Relaxed surfaces of Si3N4 (P63/m)

Miller indices refer to the conventional cell with roughly a = 7.6 Å, c = 2.9 Å. A slab's termination, or an adsorbate's site, needn't be the most stable one. Unless it was free, the lattice is the bulk crystal's, which may come from another functional.

A (12-30) slab (40 N and 30 Si atoms), relaxed in r2SCAN:
70
Lattice="2.9056 0 0 0 20.1227 0 0 0 25.3378" pbc="T T F"
N 0.726 19.894 6.716
Si 2.179 0.759 6.794
N 2.179 2.329 6.815
N 2.179 9.824 6.954
N 0.726 16.734 7.166
N 2.179 14.168 7.559
Si 0.726 9.944 7.663
Si 2.179 15.931 7.732
Si 0.726 18.444 7.709
Si 2.179 3.394 8.106
Si 0.726 13.349 8.11
N 0.726 4.376 8.298
N 0.726 11.738 8.478
N 2.179 18.568 8.63
N 0.726 8.965 9.257
N 2.179 16.032 9.469
N 2.179 2.364 9.587
Si 0.726 5.49 9.681
N 2.179 6.491 9.74
Si 2.179 8.274 9.868
N 0.726 13.732 10.092
Si 2.179 17.628 10.119
Si 0.726 11.839 10.155
Si 0.726 2.626 10.484
Si 2.179 14.693 10.51
N 0.726 4.306 10.977
N 2.179 11.388 10.972
N 0.726 17.906 10.973
N 2.179 8.648 11.655
N 0.726 1.626 11.91
N 2.179 15.254 12.128
Si 2.179 10.235 12.28
Si 0.726 4.668 12.635
N 0.726 6.409 12.637
Si 0.726 18.561 12.603
Si 2.179 1.082 12.702
Si 2.179 7.311 12.735
N 2.179 19.463 12.701
Si 0.726 15.637 13.058
N 0.726 10.618 13.21
N 2.179 4.124 13.428
N 0.726 17.224 13.683
N 2.179 1.443 14.361
N 2.179 7.967 14.365
N 0.726 14.484 14.365
Si 0.726 11.179 14.828
Si 2.179 3.123 14.853
Si 0.726 8.245 15.219
N 2.179 12.14 15.245
Si 2.179 14.033 15.183
Si 0.726 17.598 15.47
N 0.726 19.381 15.598
Si 2.179 0.259 15.657
N 0.726 3.386 15.75
N 0.726 9.84 15.869
N 2.179 16.907 16.081
N 0.726 7.304 16.708
N 2.179 14.134 16.86
N 2.179 1.373 17.04
Si 0.726 2.355 17.232
Si 2.179 12.523 17.228
Si 2.179 7.428 17.629
Si 0.726 9.941 17.605
Si 2.179 15.928 17.674
N 0.726 11.704 17.779
N 2.179 9.138 18.171
N 0.726 16.048 18.384
N 0.726 3.42 18.522
Si 0.726 4.99 18.543
N 2.179 5.978 18.622
